Relaxed point defects in Na8ZrO6 (R-3)

Each is one defect in a periodic cell, named by the atoms that it adds and removes. Nearby atoms may have rearranged, and its site needn't be the most stable one. Unless it was free, the lattice is the bulk crystal's, which may come from another functional.

Na in place of one Zr atom (Na49O36Zr5, charge -2, atomic moments summing to 0.8 μB), loosely relaxed in r2SCAN:
90
Lattice="3.1305 9.0369 -5.6465 9.3915 1.8074 5.6465 9.3915 -1.8074 -5.6465" pbc="T T T"
Na 10.301 7.376 -9.602
Na 11.566 5.689 -7.815
Na 14.413 7.066 -7.78
Na 8.264 7.065 -7.739
O 10.336 7.484 -6.961
O 10.756 3.762 -6.865
O 7.305 5.135 -6.87
O 13.491 5.216 -6.752
O 16.475 7.413 -6.814
Na 9.577 5.58 -5.773
Na 15.681 5.349 -5.74
Zr 12.545 3.706 -5.625
Na 6.562 7.23 -5.591
Na 12.572 7.263 -5.608
Zr 15.526 9.03 -5.579
Na 9.407 2.089 -5.47
Na 18.548 7.358 -5.514
Na 4.199 7.058 -4.477
O 11.226 9.06 -4.501
O 8.454 0.058 -4.442
Na 10.639 0.104 -4.428
O 11.542 2.217 -4.403
O 8.017 3.564 -4.372
O 17.867 5.104 -4.425
O 5.441 5.169 -4.435
O 11.703 5.264 -4.366
O 20.765 7.302 -4.432
O 8.605 7.484 -4.427
O 5.312 8.955 -4.405
O 17.382 9.009 -4.378
O 14.33 3.552 -4.348
O 14.693 7.528 -4.34
Na 13.536 1.546 -3.722
Na 3.894 3.734 -3.672
Na 19.952 5.479 -3.699
Na 7.57 5.604 -3.678
Na 13.822 5.606 -3.66
Na 16.726 6.915 -3.661
Na 7.22 1.59 -3.64
Na 10.158 3.837 -3.623
Na 7.281 9.089 -3.602
Na 16.517 3.549 -3.519
Na 10.625 7.128 -3.538
Na 13.234 9.108 -3.494
Na 8.683 -0.071 -2.157
Na 11.293 1.906 -2.111
Na 5.395 5.491 -2.131
Na 14.635 -0.052 -2.043
Na 5.192 2.123 -1.985
Na 8.096 3.435 -1.986
Na 14.348 3.435 -1.97
Na 11.76 5.202 -2.024
Na 18.017 5.306 -1.977
Na 14.697 7.448 -2.008
Na 1.963 3.561 -1.946
Na 8.379 7.487 -1.925
O 4.533 0.028 -1.269
O 7.228 1.512 -1.309
O 10.218 3.771 -1.282
O 7.579 5.486 -1.3
O 13.899 5.475 -1.274
O 16.607 0.082 -1.241
O 13.314 1.557 -1.221
O 1.153 1.735 -1.218
Na 17.72 1.979 -1.175
O 4.051 3.932 -1.223
O 16.478 3.866 -1.215
O 10.372 6.821 -1.246
Na 11.275 8.932 -1.237
O 13.459 8.978 -1.21
O 10.689 -0.024 -1.146
Na 12.504 6.955 -0.18
Zr 6.394 0.009 -0.077
Na 3.367 1.674 -0.132
Na 15.359 1.811 -0.056
Na 9.348 1.775 -0.041
Zr 9.367 5.33 -0.031
Zr 15.655 5.421 -0.003
Na 12.522 10.841 -0.002
Na 12.34 3.46 0.126
Na 6.235 3.694 0.093
O 8.427 3.824 1.107
O 5.441 1.621 1.164
O 14.612 3.908 1.224
O 11.155 5.278 1.215
O 11.585 1.551 1.314
Na 7.501 1.971 2.13
Na 13.656 1.976 2.092
Na 10.353 3.348 2.165
Na 11.615 1.659 3.954

Zr in place of one O atom (Na48O35Zr7, charge +2), loosely relaxed in r2SCAN:
90
Lattice="3.1305 9.0369 -5.6465 9.3915 1.8074 5.6465 9.3915 -1.8074 -5.6465" pbc="T T T"
O 11.405 5.656 -9.726
Na 10.184 7.482 -9.186
Na 8.01 7.1 -7.643
Na 14.351 7.057 -7.601
Na 11.344 5.744 -7.376
O 10.686 3.677 -6.86
O 16.504 7.509 -6.864
O 7.147 5.151 -6.788
O 10.068 7.465 -6.817
O 13.499 5.148 -6.689
Na 15.709 5.724 -5.817
Na 9.217 5.526 -5.694
Zr 12.494 3.599 -5.556
Zr 9.286 9.023 -5.587
Na 9.484 2.303 -5.459
Na 18.744 7.433 -5.474
Zr 6.201 3.74 -5.439
Na 6.375 7.123 -5.438
Na 12.665 7.139 -5.443
Zr 3.449 8.183 -5.234
Na 16.356 3.611 -4.634
O 11.172 8.998 -4.455
O 5.294 2.095 -4.4
O 11.503 2.077 -4.417
O 14.244 3.386 -4.377
O 8.015 3.668 -4.394
O 11.719 5.175 -4.388
O 14.743 7.471 -4.396
O 17.425 9.026 -4.368
O 5.386 5.143 -4.268
O 17.93 5.14 -4.33
O 8.427 7.5 -4.334
O 5.016 8.766 -4.22
Na 10.498 0.096 -3.717
Na 13.929 5.476 -3.704
Na 10.507 6.943 -3.731
Na 13.31 9.094 -3.676
Na 7.379 1.64 -3.567
Na 3.874 3.63 -3.595
Na 19.933 5.594 -3.551
Na 16.781 6.962 -3.643
Na 13.432 1.521 -3.5
Na 10.123 3.809 -3.543
Na 7.537 5.628 -3.477
Na 7.044 9.087 -3.546
Na 3.961 6.443 -3.156
Na 18.317 3.285 -3.044
Na 14.725 -0.038 -2.06
Na 5.153 2.02 -2.062
Na 14.79 3.395 -2.073
Na 11.918 5.243 -2.13
Na 14.609 7.427 -2.06
Na 11.222 8.921 -2.124
Na 11.355 2.035 -2.003
Na 1.976 3.526 -1.956
Na 8.454 7.657 -1.99
Na 17.84 5.374 -1.86
Na 5.575 5.303 -1.751
Na 8.54 -0.092 -1.606
Na 8.107 3.45 -1.556
O 16.749 0.023 -1.369
O 10.494 6.939 -1.357
O 4.005 3.834 -1.254
O 10.359 3.915 -1.28
O 14.01 5.378 -1.254
O 13.337 9.061 -1.295
O 10.713 0.034 -1.165
O 4.322 0.077 -1.161
O 13.4 1.581 -1.212
O 7.683 5.682 -1.222
O 7.065 1.54 -1.125
O 16.907 3.388 -1.128
Zr 17.875 1.537 -0.853
Zr 9.562 5.498 -0.194
Na 12.536 6.94 -0.18
Na 12.684 3.569 -0.061
Zr 12.502 0.023 0.024
Na 9.385 1.726 -0.037
Na 3.239 1.833 -0.036
Na 15.157 1.916 0.097
Na 5.876 3.295 0.108
O 8.488 3.838 0.851
O 11.174 5.454 1.236
O 11.677 1.536 1.276
O 5.287 1.553 1.314
Na 10.551 3.341 1.63
Na 7.487 2.086 1.873
Na 13.681 1.959 2.149
Na 11.539 1.765 3.688
O 10.172 3.578 3.833

Zr in place of one O atom (Na48O35Zr7, charge +4), loosely relaxed in r2SCAN:
90
Lattice="3.1305 9.0369 -5.6465 9.3915 1.8074 5.6465 9.3915 -1.8074 -5.6465" pbc="T T T"
O 11.608 5.639 -9.902
Na 10.131 7.316 -9.267
Na 8.009 7.086 -7.66
Na 14.35 7.047 -7.561
Na 11.349 5.652 -7.383
O 10.696 3.553 -6.922
O 10.093 7.42 -6.89
O 16.495 7.482 -6.882
O 7.115 5.169 -6.807
O 13.465 5.115 -6.745
Na 15.696 5.62 -5.828
Na 9.211 5.539 -5.683
Zr 15.619 9.03 -5.651
Zr 12.496 3.573 -5.561
Zr 9.307 8.984 -5.609
Zr 6.155 3.821 -5.464
Na 12.589 7.111 -5.479
Na 6.375 7.153 -5.504
Na 18.692 7.242 -5.492
Na 9.544 2.367 -5.434
Zr 3.366 8.493 -5.437
O 8.001 3.636 -4.454
O 14.707 7.456 -4.455
O 5.304 2.124 -4.402
O 11.486 2.103 -4.36
O 14.234 3.417 -4.377
O 11.666 5.163 -4.419
O 8.418 7.477 -4.383
O 11.164 8.959 -4.438
O 17.41 8.995 -4.392
O 5.367 5.214 -4.284
O 18.024 5.197 -4.348
O 4.908 8.781 -4.269
Na 16.385 3.647 -4.173
Na 10.634 0.15 -3.694
Na 13.851 5.503 -3.744
Na 10.486 6.929 -3.724
Na 16.728 6.951 -3.674
Na 13.305 9.051 -3.695
Na 7.019 9.085 -3.584
Na 13.454 1.496 -3.506
Na 7.341 1.707 -3.526
Na 3.864 3.718 -3.498
Na 10.102 3.84 -3.48
Na 7.536 5.59 -3.472
Na 20.102 5.59 -3.545
Na 4.171 6.742 -3.294
Na 18.648 3.383 -3.093
Na 14.593 3.435 -2.068
Na 11.863 5.301 -2.107
Na 14.578 7.439 -2.093
Na 8.408 7.649 -2.07
Na 11.22 8.892 -2.126
Na 14.807 -0.077 -2
Na 5.194 2.031 -2.026
Na 11.385 2.102 -1.94
Na 17.884 5.468 -1.917
Na 8.536 -0.2 -1.798
Na 1.996 3.285 -1.785
Na 5.542 5.275 -1.718
O 16.853 3.48 -1.509
Na 8.116 3.451 -1.395
O 10.694 0.049 -1.26
O 10.453 6.998 -1.322
O 4.34 0.066 -1.168
O 7.148 1.458 -1.196
O 13.423 1.562 -1.221
O 4.02 3.762 -1.164
O 10.341 3.946 -1.199
O 13.954 5.44 -1.233
O 7.676 5.685 -1.215
O 13.359 9.122 -1.243
O 16.917 -0.032 -1.141
O 0.775 1.485 -1.015
Zr 17.622 1.774 -0.971
Zr 9.489 5.594 -0.184
Na 9.265 1.475 -0.094
Na 12.51 7.044 -0.11
Na 3.358 1.786 -0.006
Na 12.734 3.745 -0.022
Na 15.008 1.89 0.212
Na 5.931 3.383 0.198
O 8.434 3.869 0.961
Na 10.541 3.276 1.131
O 5.351 1.521 1.317
O 11.672 1.48 1.283
O 11.173 5.391 1.294
Na 7.517 2.052 1.855
Na 13.652 1.966 2.169
Na 11.588 1.766 3.594

Zr in place of one O atom (Na48O35Zr7, charge +3, atomic moments summing to 0.3 μB), loosely relaxed in r2SCAN:
90
Lattice="3.1305 9.0369 -5.6465 9.3915 1.8074 5.6465 9.3915 -1.8074 -5.6465" pbc="T T T"
O 11.637 5.557 -9.806
Na 10.156 7.315 -9.283
Na 7.992 7.098 -7.653
Na 14.363 7.066 -7.538
Na 11.364 5.66 -7.393
O 10.681 3.563 -6.881
O 10.072 7.415 -6.873
O 16.532 7.516 -6.882
O 7.108 5.167 -6.791
O 13.491 5.122 -6.704
Na 15.79 5.646 -5.842
Na 9.219 5.529 -5.703
Zr 12.493 3.568 -5.559
Zr 9.295 8.986 -5.626
Na 12.612 7.119 -5.464
Na 6.338 7.175 -5.502
Na 18.688 7.222 -5.455
Na 9.51 2.269 -5.419
Zr 6.148 3.798 -5.447
Zr 3.339 8.47 -5.34
O 11.167 8.968 -4.47
O 5.304 2.112 -4.399
O 11.509 2.083 -4.37
O 14.229 3.393 -4.37
O 7.996 3.623 -4.436
O 11.682 5.166 -4.42
O 17.971 5.2 -4.363
O 8.411 7.494 -4.402
O 14.715 7.474 -4.426
O 17.405 8.995 -4.355
O 5.364 5.19 -4.273
Na 16.359 3.627 -4.177
O 4.932 8.733 -4.213
Na 13.88 5.495 -3.777
Na 10.59 0.132 -3.722
Na 10.496 6.939 -3.732
Na 13.295 9.091 -3.71
Na 16.719 6.959 -3.62
Na 7.017 9.103 -3.563
Na 13.472 1.478 -3.479
Na 7.361 1.641 -3.538
Na 3.83 3.708 -3.525
Na 10.119 3.826 -3.524
Na 7.53 5.621 -3.539
Na 20.046 5.557 -3.523
Na 4.197 6.709 -3.244
Na 5.177 2.029 -2.051
Na 11.884 5.317 -2.118
Na 14.549 7.44 -2.062
Na 8.455 7.702 -2.119
Na 11.216 8.989 -2.125
Na 14.895 -0.062 -1.98
Na 11.406 2.09 -1.977
Na 14.621 3.422 -2.044
Na 17.868 5.43 -1.861
Na 8.543 -0.204 -1.752
Na 1.951 3.284 -1.763
Na 5.553 5.282 -1.707
Na 8.092 3.481 -1.558
O 16.868 3.457 -1.432
O 10.474 7.027 -1.361
O 10.36 3.955 -1.265
O 7.691 5.758 -1.329
O 4.322 0.079 -1.175
O 10.727 0.061 -1.216
O 7.122 1.497 -1.168
O 13.451 1.571 -1.193
O 3.999 3.772 -1.198
O 13.961 5.423 -1.227
O 13.354 9.125 -1.177
Zr 17.659 1.683 -1.111
O 0.808 1.474 -0.855
O 16.911 -0.102 -0.786
Zr 9.465 5.581 -0.255
Na 9.294 1.541 -0.172
Na 12.465 7.058 -0.093
Zr 12.513 0.006 0.008
Na 3.314 1.782 -0.002
Na 12.725 3.695 -0.023
Na 15.092 1.871 0.22
Na 5.89 3.373 0.153
O 8.415 3.952 0.734
Na 10.495 3.284 1.153
O 5.341 1.522 1.319
O 11.681 1.514 1.281
O 11.136 5.39 1.278
Na 7.537 2.12 1.632
Na 13.651 1.967 2.166
Na 9.184 5.17 2.473
Na 11.537 1.78 3.616

Zr in place of one Na atom (Na47O36Zr7, charge +3), loosely relaxed in r2SCAN:
90
Lattice="3.1305 9.0369 -5.6465 9.3915 1.8074 5.6465 9.3915 -1.8074 -5.6465" pbc="T T T"
O 11.592 5.596 -9.419
Na 8.391 7.041 -7.736
Na 14.387 7.088 -7.736
Zr 11.529 5.512 -7.45
O 10.685 3.766 -7.012
O 7.236 5.191 -6.867
O 13.415 5.221 -6.891
O 10.508 7.121 -6.874
O 16.454 7.414 -6.912
Na 15.682 5.443 -5.798
Na 6.575 7.229 -5.659
Na 9.169 5.395 -5.608
Na 18.318 6.987 -5.576
Zr 15.599 9.016 -5.595
Na 9.35 1.932 -5.518
Na 12.631 7.533 -5.469
Zr 12.607 3.399 -5.396
O 11.666 5.127 -4.597
O 8.653 -0.145 -4.464
O 17.431 8.851 -4.453
O 5.007 9.175 -4.497
O 5.344 2.087 -4.429
O 8.058 3.579 -4.428
O 17.796 5.14 -4.413
O 5.418 5.182 -4.443
O 8.5 7.516 -4.418
O 11.174 9.027 -4.367
O 11.558 2.088 -4.32
O 14.261 3.463 -4.296
Na 4.314 7.063 -4.288
O 14.632 7.578 -4.337
Na 19.634 9.047 -4.313
Na 19.936 5.516 -4.025
Na 7.366 1.538 -3.67
Na 3.936 3.695 -3.686
Na 13.728 5.628 -3.667
Na 10.559 6.948 -3.718
Na 16.362 3.709 -3.619
Na 10.149 3.766 -3.587
Na 7.47 5.586 -3.613
Na 7.07 9.166 -3.609
Na 10.669 0.231 -3.518
Na 16.595 6.936 -3.54
Na 13.28 9.253 -3.531
Na 13.57 1.383 -3.445
Na 8.527 -0.213 -2.092
Na 17.758 2.209 -2.071
Na 1.881 3.551 -2.135
Na 17.949 5.344 -2.08
Na 5.346 5.386 -2.08
Na 8.348 7.464 -2.086
Na 5.191 2.066 -2.029
Na 7.994 3.429 -2.03
Na 14.339 3.475 -1.956
Na 14.558 7.579 -1.903
Na 11.382 2.101 -1.817
Na 11.68 5.273 -1.812
Na 11.236 8.897 -1.786
Na 14.911 -0.102 -1.726
O 7.199 1.422 -1.262
O 10.075 3.825 -1.272
O 16.497 3.881 -1.264
O 7.507 5.483 -1.256
O 13.867 5.515 -1.275
O 4.587 -0.003 -1.241
O 10.682 0.038 -1.2
O 13.457 1.537 -1.164
O 3.944 3.856 -1.198
O 17.082 0.163 -1.115
O 10.302 6.968 -1.129
O 13.351 9.335 -1.065
Zr 0.215 0.322 -0.151
Na 15.676 2.031 -0.168
Na 9.243 1.75 -0.144
Na 3.176 1.81 -0.124
Na 12.544 6.994 -0.118
Zr 9.26 5.34 -0.029
Zr 15.663 5.446 -0.021
Zr 6.244 0.123 0.12
Na 6.241 3.629 0.135
Na 12.622 3.518 0.194
O 11.189 5.293 1.147
O 8.376 3.886 1.242
O 5.447 1.598 1.265
O 11.739 1.556 1.277
Na 13.902 1.892 1.938
Na 10.475 3.306 1.868
Na 7.527 1.995 2.131
Na 11.875 1.649 3.611
O 10.457 3.415 4.242
